Relaxed crystal structures

HfNbGe (P63/mmc), relaxed in r2SCAN:
{"group": "P6_3/mmc", "cell": {"a": 4.717, "c": 5.536}, "sites": [["Hf", "2c", "1/3", "2/3", 0.25], ["Nb", "2a", 0, 0, 0], ["Ge", "2d", "1/3", "2/3", 0.75]]}

Hf3Nb2VGe3 (P63/mcm), no spin, relaxed in r2SCAN:
{"group": "P6_3/mcm", "cell": {"a": 8.106, "c": 5.486}, "sites": [["Hf", "6g", 0.2969, 0, 0.25], ["Nb", "4d", "1/3", "2/3", 0], ["V", "2b", 0, 0, 0], ["Ge", "6g", 0.6358, 0, 0.25]]}

Nb13Co11Ge12 (Pm), relaxed in r2SCAN:
{"group": "Pm", "cell": {"a": 6.349, "b": 11.244, "c": 7.218, "beta": 90.62}, "sites": [["Nb", "1a", 0.142, 0, 0.561], ["Nb", "1a", 0.021, 0, 0.1754], ["Nb", "1a", 0.5192, 0, 0.3098], ["Nb", "2c", 0.017, 0.3388, 0.1814], ["Nb", "2c", 0.5239, 0.3411, 0.3159], ["Nb", "1b", 0.9769, 0.5, 0.8147], ["Nb", "1b", 0.4834, 0.5, 0.6842], ["Nb", "2c", 0.9781, 0.1632, 0.8259], ["Nb", "2c", 0.4725, 0.1708, 0.6858], ["Co", "1a", 0.6471, 0, 0.9482], ["Co", "2c", 0.1396, 0.3315, 0.5646], ["Co", "2c", 0.6381, 0.333, 0.9344], ["Co", "1b", 0.8571, 0.5, 0.4366], ["Co", "1b", 0.3549, 0.5, 0.0669], ["Co", "2c", 0.8565, 0.1642, 0.44], ["Co", "2c", 0.3643, 0.1718, 0.0591], ["Ge", "1a", 0.2844, 0, 0.8981], ["Ge", "1a", 0.7465, 0, 0.6275], ["Ge", "2c", 0.2667, 0.3359, 0.882], ["Ge", "2c", 0.7724, 0.3314, 0.6177], ["Ge", "1b", 0.725, 0.5, 0.1104], ["Ge", "1b", 0.2254, 0.5, 0.3887], ["Ge", "2c", 0.73, 0.1699, 0.1239], ["Ge", "2c", 0.2353, 0.1768, 0.3627]]}

NbCoGe (Pnma), no spin, relaxed in r2SCAN:
{"group": "Pnma", "cell": {"a": 6.315, "b": 3.729, "c": 7.101}, "sites": [["Nb", "4c", 0.0204, 0.25, 0.1844], ["Co", "4c", 0.1383, 0.25, 0.5627], ["Ge", "4c", 0.2693, 0.25, 0.8825]]}

Hf16Nb17Ge15 (Cm), relaxed in r2SCAN:
{"group": "Cm", "cell": {"a": 14.148, "b": 14.505, "c": 8.567, "beta": 90.3}, "sites": [["Nb", "2a", 0.1238, 0, 0.8575], ["Ge", "4b", 0.138, 0.2472, 0.8459], ["Ge", "2a", 0.1383, 0.5, 0.8451], ["Ge", "2a", 0.3904, 0, 0.6283], ["Ge", "4b", 0.3864, 0.2485, 0.6253], ["Ge", "2a", 0.3838, 0.5, 0.6281], ["Ge", "4b", 0.3888, 0.1238, 0.1285], ["Ge", "4b", 0.3848, 0.3728, 0.1332], ["Ge", "4b", 0.1385, 0.1243, 0.3504], ["Ge", "4b", 0.1383, 0.3745, 0.3455], ["Hf", "2a", 0.0303, 0, 0.1645], ["Hf", "4b", 0.0365, 0.2506, 0.1551], ["Hf", "2a", 0.0385, 0.5, 0.152], ["Hf", "2a", 0.2884, 0, 0.3237], ["Hf", "4b", 0.2858, 0.2484, 0.3214], ["Hf", "2a", 0.2855, 0.5, 0.3228], ["Hf", "4b", 0.4902, 0.1257, 0.8221], ["Hf", "4b", 0.4803, 0.3676, 0.822], ["Hf", "4b", 0.2426, 0.1252, 0.6511], ["Hf", "4b", 0.2379, 0.3736, 0.6523], ["Nb", "2a", 0.0769, 0, 0.5561], ["Nb", "4b", 0.077, 0.2498, 0.5469], ["Nb", "2a", 0.0791, 0.5, 0.5455], ["Nb", "2a", 0.3284, 0, 0.9253], ["Nb", "4b", 0.3281, 0.2484, 0.9279], ["Nb", "2a", 0.3294, 0.5, 0.9307], ["Nb", "4b", 0.4487, 0.1246, 0.4269], ["Nb", "4b", 0.4468, 0.3751, 0.4309], ["Nb", "4b", 0.1964, 0.1215, 0.0485], ["Nb", "4b", 0.1975, 0.3749, 0.0459]]}

Nb17V16Ge15 (Cm), relaxed in r2SCAN:
{"group": "Cm", "cell": {"a": 13.367, "b": 13.781, "c": 8.076, "beta": 90.36}, "sites": [["Nb", "2a", 0.1238, 0, 0.8575], ["Ge", "4b", 0.1259, 0.2445, 0.8672], ["Ge", "2a", 0.1261, 0.5, 0.8671], ["Ge", "2a", 0.3786, 0, 0.6408], ["Ge", "4b", 0.3772, 0.2511, 0.6395], ["Ge", "2a", 0.3745, 0.5, 0.6439], ["Ge", "4b", 0.3781, 0.1259, 0.1421], ["Ge", "4b", 0.3737, 0.3747, 0.1452], ["Ge", "4b", 0.1265, 0.1251, 0.3703], ["Ge", "4b", 0.1264, 0.3743, 0.3662], ["Nb", "2a", 0.0214, 0, 0.186], ["Nb", "4b", 0.026, 0.2486, 0.1728], ["Nb", "2a", 0.027, 0.5, 0.1725], ["Nb", "2a", 0.2773, 0, 0.3342], ["Nb", "4b", 0.2758, 0.249, 0.3351], ["Nb", "2a", 0.2744, 0.5, 0.3373], ["Nb", "4b", 0.4774, 0.126, 0.8342], ["Nb", "4b", 0.4684, 0.3735, 0.8453], ["Nb", "4b", 0.2322, 0.127, 0.6675], ["Nb", "4b", 0.224, 0.3741, 0.6744], ["V", "2a", 0.0636, 0, 0.5654], ["V", "4b", 0.065, 0.251, 0.5657], ["V", "2a", 0.0659, 0.5, 0.5644], ["V", "2a", 0.3229, 0, 0.9437], ["V", "4b", 0.3155, 0.2504, 0.9409], ["V", "2a", 0.3132, 0.5, 0.9457], ["V", "4b", 0.4389, 0.1253, 0.4428], ["V", "4b", 0.4364, 0.3752, 0.4443], ["V", "4b", 0.1889, 0.1223, 0.0704], ["V", "4b", 0.1858, 0.3732, 0.0645]]}

Nb49Ge23 (Pm), relaxed in r2SCAN:
{"group": "Pm", "cell": {"a": 10.916, "b": 10.606, "c": 10.953, "beta": 102.25}, "sites": [["Nb", "1a", 0.55, 0, 0.685], ["Ge", "2c", 0.5639, 0.3277, 0.6866], ["Ge", "1a", 0.0646, 0, 0.1865], ["Ge", "2c", 0.0636, 0.3333, 0.1865], ["Ge", "1a", 0.7041, 0, 0.0483], ["Ge", "2c", 0.7049, 0.336, 0.0494], ["Ge", "1a", 0.2047, 0, 0.5468], ["Ge", "2c", 0.2008, 0.3356, 0.5458], ["Ge", "1b", 0.4584, 0.5, 0.3032], ["Ge", "2c", 0.4581, 0.1674, 0.2998], ["Ge", "1b", 0.9568, 0.5, 0.8026], ["Ge", "2c", 0.9602, 0.1675, 0.8037], ["Ge", "1b", 0.3194, 0.5, 0.9418], ["Ge", "2c", 0.3211, 0.1693, 0.942], ["Ge", "1b", 0.8178, 0.5, 0.4435], ["Ge", "2c", 0.8195, 0.1664, 0.4411], ["Nb", "1a", 0.1241, 0, 0.9324], ["Nb", "2c", 0.1213, 0.3345, 0.9336], ["Nb", "1a", 0.6239, 0, 0.4247], ["Nb", "2c", 0.6198, 0.3329, 0.4336], ["Nb", "1a", 0.4499, 0, 0.103], ["Nb", "2c", 0.4506, 0.3344, 0.1051], ["Nb", "1a", 0.9507, 0, 0.6046], ["Nb", "2c", 0.9468, 0.3322, 0.6052], ["Nb", "1b", 0.9026, 0.5, 0.0558], ["Nb", "2c", 0.9003, 0.1671, 0.0571], ["Nb", "1b", 0.4033, 0.5, 0.5572], ["Nb", "2c", 0.3975, 0.1722, 0.544], ["Nb", "1b", 0.5726, 0.5, 0.8819], ["Nb", "2c", 0.5753, 0.1698, 0.8935], ["Nb", "1b", 0.0697, 0.5, 0.3838], ["Nb", "2c", 0.0717, 0.1667, 0.3835], ["Nb", "1a", 0.3569, 0, 0.7821], ["Nb", "2c", 0.3598, 0.3351, 0.7793], ["Nb", "1a", 0.862, 0, 0.2798], ["Nb", "2c", 0.8615, 0.3343, 0.2822], ["Nb", "1a", 0.804, 0, 0.8494], ["Nb", "2c", 0.7969, 0.3332, 0.8457], ["Nb", "1a", 0.2978, 0, 0.3424], ["Nb", "2c", 0.2965, 0.3342, 0.3431], ["Nb", "1b", 0.6612, 0.5, 0.2096], ["Nb", "2c", 0.6621, 0.1674, 0.2083], ["Nb", "1b", 0.1603, 0.5, 0.7089], ["Nb", "2c", 0.1606, 0.1686, 0.7063], ["Nb", "1b", 0.2242, 0.5, 0.144], ["Nb", "2c", 0.2241, 0.167, 0.1431], ["Nb", "1b", 0.7225, 0.5, 0.6457], ["Nb", "2c", 0.7273, 0.1624, 0.6455]]}

Ti24Nb25Ge23 (Pm), relaxed in r2SCAN:
{"group": "Pm", "cell": {"a": 10.867, "b": 10.524, "c": 10.919, "beta": 102.34}, "sites": [["Nb", "1a", 0.55, 0, 0.685], ["Ge", "2c", 0.5659, 0.3298, 0.7098], ["Ge", "1a", 0.0683, 0, 0.2083], ["Ge", "2c", 0.0668, 0.3325, 0.2062], ["Ge", "1a", 0.7077, 0, 0.0714], ["Ge", "2c", 0.7083, 0.3365, 0.0711], ["Ge", "1a", 0.203, 0, 0.5674], ["Ge", "2c", 0.199, 0.337, 0.568], ["Ge", "1b", 0.4678, 0.5, 0.3311], ["Ge", "2c", 0.4682, 0.17, 0.3275], ["Ge", "1b", 0.9668, 0.5, 0.8334], ["Ge", "2c", 0.9684, 0.1648, 0.8326], ["Ge", "1b", 0.3286, 0.5, 0.97], ["Ge", "2c", 0.3319, 0.1668, 0.9704], ["Ge", "1b", 0.8294, 0.5, 0.4725], ["Ge", "2c", 0.8306, 0.1672, 0.4709], ["Ti", "1a", 0.1329, 0, 0.962], ["Ti", "2c", 0.1294, 0.3325, 0.9621], ["Ti", "1a", 0.6299, 0, 0.4535], ["Ti", "2c", 0.63, 0.3355, 0.4615], ["Ti", "1a", 0.462, 0, 0.1325], ["Ti", "2c", 0.4605, 0.3346, 0.1303], ["Ti", "1a", 0.9593, 0, 0.6318], ["Ti", "2c", 0.9574, 0.3323, 0.6343], ["Ti", "1b", 0.9073, 0.5, 0.0767], ["Ti", "2c", 0.9063, 0.1673, 0.0777], ["Ti", "1b", 0.4052, 0.5, 0.5782], ["Ti", "2c", 0.3935, 0.1815, 0.5689], ["Ti", "1b", 0.5738, 0.5, 0.9074], ["Ti", "2c", 0.5788, 0.171, 0.9174], ["Ti", "1b", 0.0732, 0.5, 0.4045], ["Ti", "2c", 0.0754, 0.1669, 0.407], ["Nb", "1a", 0.369, 0, 0.801], ["Nb", "2c", 0.3628, 0.334, 0.8036], ["Nb", "1a", 0.8671, 0, 0.3053], ["Nb", "2c", 0.8662, 0.3338, 0.3057], ["Nb", "1a", 0.7996, 0, 0.8681], ["Nb", "2c", 0.8019, 0.3324, 0.8683], ["Nb", "1a", 0.3068, 0, 0.3699], ["Nb", "2c", 0.3007, 0.3347, 0.3669], ["Nb", "1b", 0.6707, 0.5, 0.237], ["Nb", "2c", 0.6719, 0.1682, 0.2354], ["Nb", "1b", 0.1676, 0.5, 0.7365], ["Nb", "2c", 0.1697, 0.1662, 0.7341], ["Nb", "1b", 0.2322, 0.5, 0.1713], ["Nb", "2c", 0.2338, 0.1659, 0.1713], ["Nb", "1b", 0.731, 0.5, 0.6731], ["Nb", "2c", 0.7313, 0.1628, 0.6715]]}

Hf12Nb37Ge23 (Pm), relaxed in r2SCAN:
{"group": "Pm", "cell": {"a": 11.029, "b": 10.689, "c": 11.047, "beta": 101.63}, "sites": [["Nb", "1a", 0.55, 0, 0.677], ["Ge", "2c", 0.5658, 0.3296, 0.6991], ["Ge", "1a", 0.0665, 0, 0.1991], ["Ge", "2c", 0.0652, 0.3333, 0.1982], ["Ge", "1a", 0.7124, 0, 0.0617], ["Ge", "2c", 0.7105, 0.3348, 0.0613], ["Ge", "1a", 0.2099, 0, 0.5608], ["Ge", "2c", 0.2042, 0.3369, 0.5597], ["Ge", "1b", 0.4591, 0.5, 0.3095], ["Ge", "2c", 0.4587, 0.1688, 0.306], ["Ge", "1b", 0.958, 0.5, 0.8101], ["Ge", "2c", 0.9604, 0.1665, 0.8108], ["Ge", "1b", 0.3212, 0.5, 0.9539], ["Ge", "2c", 0.322, 0.1691, 0.9551], ["Ge", "1b", 0.821, 0.5, 0.4548], ["Ge", "2c", 0.8227, 0.1676, 0.4538], ["Hf", "1a", 0.1234, 0, 0.9467], ["Hf", "2c", 0.1206, 0.3338, 0.9478], ["Hf", "1a", 0.6244, 0, 0.4391], ["Hf", "2c", 0.6208, 0.3342, 0.4471], ["Nb", "1a", 0.4539, 0, 0.115], ["Nb", "2c", 0.4543, 0.3346, 0.1145], ["Nb", "1a", 0.9544, 0, 0.6141], ["Nb", "2c", 0.9515, 0.3328, 0.6161], ["Nb", "1b", 0.9048, 0.5, 0.0656], ["Nb", "2c", 0.9046, 0.1671, 0.067], ["Nb", "1b", 0.4041, 0.5, 0.5672], ["Nb", "2c", 0.3949, 0.177, 0.5573], ["Hf", "1b", 0.5724, 0.5, 0.8973], ["Hf", "2c", 0.5738, 0.1673, 0.9042], ["Hf", "1b", 0.0701, 0.5, 0.397], ["Hf", "2c", 0.072, 0.1668, 0.3983], ["Nb", "1a", 0.359, 0, 0.7932], ["Nb", "2c", 0.358, 0.334, 0.7894], ["Nb", "1a", 0.8606, 0, 0.2907], ["Nb", "2c", 0.8594, 0.3341, 0.2907], ["Nb", "1a", 0.8023, 0, 0.8558], ["Nb", "2c", 0.8014, 0.3332, 0.8567], ["Nb", "1a", 0.3031, 0, 0.3566], ["Nb", "2c", 0.2998, 0.3348, 0.3551], ["Nb", "1b", 0.6643, 0.5, 0.2196], ["Nb", "2c", 0.6653, 0.1673, 0.2187], ["Nb", "1b", 0.1632, 0.5, 0.7208], ["Nb", "2c", 0.1645, 0.1677, 0.7184], ["Nb", "1b", 0.2282, 0.5, 0.1596], ["Nb", "2c", 0.2283, 0.1665, 0.16], ["Nb", "1b", 0.7273, 0.5, 0.6606], ["Nb", "2c", 0.7305, 0.164, 0.66]]}

Hf6Nb43Ge23 (Pm), relaxed in r2SCAN:
{"group": "Pm", "cell": {"a": 10.96, "b": 10.677, "c": 10.99, "beta": 102.12}, "sites": [["Nb", "1a", 0.55, 0, 0.677], ["Ge", "2c", 0.5657, 0.3308, 0.7091], ["Ge", "1a", 0.067, 0, 0.2095], ["Ge", "2c", 0.0652, 0.3329, 0.2078], ["Ge", "1a", 0.7112, 0, 0.0717], ["Ge", "2c", 0.7095, 0.3342, 0.0718], ["Ge", "1a", 0.2099, 0, 0.5735], ["Ge", "2c", 0.2038, 0.3372, 0.5711], ["Ge", "1b", 0.4608, 0.5, 0.3248], ["Ge", "2c", 0.4608, 0.1683, 0.3221], ["Ge", "1b", 0.9597, 0.5, 0.8257], ["Ge", "2c", 0.9623, 0.1663, 0.8269], ["Ge", "1b", 0.3205, 0.5, 0.9648], ["Ge", "2c", 0.3214, 0.1692, 0.9651], ["Ge", "1b", 0.821, 0.5, 0.4646], ["Ge", "2c", 0.8222, 0.1674, 0.4636], ["Nb", "1a", 0.1272, 0, 0.9568], ["Nb", "2c", 0.1234, 0.3337, 0.9572], ["Nb", "1a", 0.6287, 0, 0.449], ["Nb", "2c", 0.6243, 0.3343, 0.4552], ["Nb", "1a", 0.4519, 0, 0.126], ["Nb", "2c", 0.4528, 0.3341, 0.1269], ["Nb", "1a", 0.9529, 0, 0.627], ["Nb", "2c", 0.9498, 0.3327, 0.6282], ["Nb", "1b", 0.9046, 0.5, 0.0773], ["Nb", "2c", 0.9041, 0.1666, 0.0776], ["Nb", "1b", 0.4048, 0.5, 0.5778], ["Nb", "2c", 0.395, 0.1783, 0.5709], ["Hf", "1b", 0.5729, 0.5, 0.9082], ["Hf", "2c", 0.5734, 0.1664, 0.9125], ["Hf", "1b", 0.0708, 0.5, 0.4069], ["Hf", "2c", 0.073, 0.1665, 0.4096], ["Nb", "1a", 0.3591, 0, 0.8054], ["Nb", "2c", 0.3581, 0.3347, 0.8011], ["Nb", "1a", 0.8603, 0, 0.3014], ["Nb", "2c", 0.8594, 0.3339, 0.3015], ["Nb", "1a", 0.8012, 0, 0.8655], ["Nb", "2c", 0.8015, 0.3335, 0.8677], ["Nb", "1a", 0.304, 0, 0.3694], ["Nb", "2c", 0.3002, 0.3349, 0.3661], ["Nb", "1b", 0.6633, 0.5, 0.2308], ["Nb", "2c", 0.6642, 0.1673, 0.2297], ["Nb", "1b", 0.162, 0.5, 0.7331], ["Nb", "2c", 0.1635, 0.1682, 0.7307], ["Nb", "1b", 0.2261, 0.5, 0.1669], ["Nb", "2c", 0.2268, 0.1665, 0.167], ["Nb", "1b", 0.7256, 0.5, 0.6668], ["Nb", "2c", 0.73, 0.1671, 0.6676]]}

Hf7Nb42Ge23 (Pm), relaxed in r2SCAN:
{"group": "Pm", "cell": {"a": 10.967, "b": 10.684, "c": 10.998, "beta": 102.05}, "sites": [["Nb", "1a", 0.55, 0, 0.677], ["Ge", "2c", 0.5664, 0.331, 0.7077], ["Ge", "1a", 0.0691, 0, 0.2086], ["Ge", "2c", 0.0655, 0.3333, 0.2064], ["Ge", "1a", 0.7122, 0, 0.07], ["Ge", "2c", 0.7107, 0.3343, 0.0701], ["Ge", "1a", 0.2111, 0, 0.5719], ["Ge", "2c", 0.2047, 0.3373, 0.5695], ["Ge", "1b", 0.4619, 0.5, 0.3232], ["Ge", "2c", 0.4625, 0.1685, 0.3212], ["Ge", "1b", 0.9603, 0.5, 0.8238], ["Ge", "2c", 0.961, 0.168, 0.8225], ["Ge", "1b", 0.3212, 0.5, 0.9634], ["Ge", "2c", 0.3224, 0.1701, 0.9641], ["Ge", "1b", 0.8213, 0.5, 0.4626], ["Ge", "2c", 0.823, 0.1674, 0.4617], ["Hf", "1a", 0.124, 0, 0.9555], ["Nb", "2c", 0.124, 0.3339, 0.9563], ["Nb", "1a", 0.6297, 0, 0.4475], ["Nb", "2c", 0.625, 0.3346, 0.4536], ["Nb", "1a", 0.4526, 0, 0.1253], ["Nb", "2c", 0.4542, 0.3344, 0.1254], ["Nb", "1a", 0.9536, 0, 0.625], ["Nb", "2c", 0.9502, 0.3334, 0.6257], ["Nb", "1b", 0.9052, 0.5, 0.0754], ["Nb", "2c", 0.9048, 0.1667, 0.0758], ["Nb", "1b", 0.4061, 0.5, 0.5769], ["Nb", "2c", 0.3965, 0.1785, 0.5688], ["Hf", "1b", 0.5735, 0.5, 0.9068], ["Hf", "2c", 0.574, 0.1669, 0.9113], ["Hf", "1b", 0.0715, 0.5, 0.4055], ["Hf", "2c", 0.0738, 0.1667, 0.4079], ["Nb", "1a", 0.3595, 0, 0.8039], ["Nb", "2c", 0.3589, 0.335, 0.7994], ["Nb", "1a", 0.8615, 0, 0.2997], ["Nb", "2c", 0.8601, 0.334, 0.3], ["Nb", "1a", 0.8012, 0, 0.8632], ["Nb", "2c", 0.8016, 0.334, 0.8657], ["Nb", "1a", 0.3056, 0, 0.3682], ["Nb", "2c", 0.3013, 0.3353, 0.3647], ["Nb", "1b", 0.6643, 0.5, 0.2292], ["Nb", "2c", 0.6654, 0.1673, 0.2281], ["Nb", "1b", 0.1628, 0.5, 0.7315], ["Nb", "2c", 0.1642, 0.1688, 0.7284], ["Nb", "1b", 0.2271, 0.5, 0.1657], ["Nb", "2c", 0.2292, 0.169, 0.168], ["Nb", "1b", 0.7261, 0.5, 0.6649], ["Nb", "2c", 0.7295, 0.1672, 0.6649]]}

Hf7Nb42Ge23 (Pm), relaxed in r2SCAN:
{"group": "Pm", "cell": {"a": 14.463, "b": 6.964, "c": 14.461, "beta": 119.94}, "sites": [["Nb", "1a", 0, 0, 0], ["Ge", "1a", 0.4993, 0, -0.0049], ["Ge", "1a", -0.0025, 0, 0.4966], ["Ge", "1a", 0.5009, 0, 0.4982], ["Ge", "1b", 0.0005, 0.5, -0.0002], ["Ge", "1b", 0.4963, 0.5, -0.0042], ["Ge", "1b", 0.0015, 0.5, 0.4935], ["Ge", "1b", 0.5038, 0.5, 0.5006], ["Ge", "2c", 0.1685, 0.2387, 0.3349], ["Ge", "2c", 0.6682, 0.2324, 0.3311], ["Ge", "2c", 0.1697, 0.2379, 0.8304], ["Ge", "2c", 0.6671, 0.2377, 0.8309], ["Ge", "2c", 0.3363, 0.2577, 0.166], ["Ge", "2c", 0.8273, 0.2669, 0.1625], ["Ge", "2c", 0.3327, 0.2618, 0.6618], ["Ge", "2c", 0.839, 0.2642, 0.6617], ["Nb", "2c", 0.1342, 0.249, -0.0028], ["Nb", "2c", 0.6281, 0.2562, -0.0058], ["Nb", "2c", 0.1315, 0.2426, 0.4984], ["Nb", "2c", 0.636, 0.2456, 0.5001], ["Nb", "2c", 0, 0.2544, 0.1359], ["Nb", "2c", 0.503, 0.245, 0.1298], ["Nb", "2c", 0.0045, 0.2575, 0.6281], ["Nb", "2c", 0.502, 0.2465, 0.6319], ["Nb", "2c", 0.3705, 0.2515, 0.3675], ["Nb", "2c", 0.8681, 0.2505, 0.3639], ["Nb", "2c", 0.3686, 0.248, 0.8614], ["Nb", "2c", 0.8669, 0.2478, 0.863], ["Nb", "1a", 0.3096, 0, 0.0123], ["Hf", "1a", 0.7955, 0, 0.0055], ["Nb", "1a", 0.3064, 0, 0.51], ["Nb", "1a", 0.8075, 0, 0.5083], ["Nb", "1a", -0.0219, 0, 0.2846], ["Nb", "1a", 0.4881, 0, 0.2927], ["Hf", "1a", -0.0039, 0, 0.787], ["Nb", "1a", 0.4834, 0, 0.7848], ["Hf", "1a", 0.2095, 0, 0.202], ["Nb", "1a", 0.7035, 0, 0.1912], ["Nb", "1a", 0.211, 0, 0.6892], ["Nb", "1a", 0.7125, 0, 0.6863], ["Hf", "1b", 0.2965, 0.5, -0.0076], ["Nb", "1b", 0.792, 0.5, -0.0143], ["Hf", "1b", 0.2988, 0.5, 0.4906], ["Nb", "1b", 0.7905, 0.5, 0.4804], ["Nb", "1b", 0.0124, 0.5, 0.3007], ["Hf", "1b", 0.5107, 0.5, 0.3025], ["Nb", "1b", 0.0159, 0.5, 0.8032], ["Nb", "1b", 0.5166, 0.5, 0.8013], ["Nb", "1b", 0.2051, 0.5, 0.2093], ["Nb", "1b", 0.6907, 0.5, 0.2063], ["Nb", "1b", 0.1979, 0.5, 0.7084], ["Hf", "1b", 0.7018, 0.5, 0.7033]]}
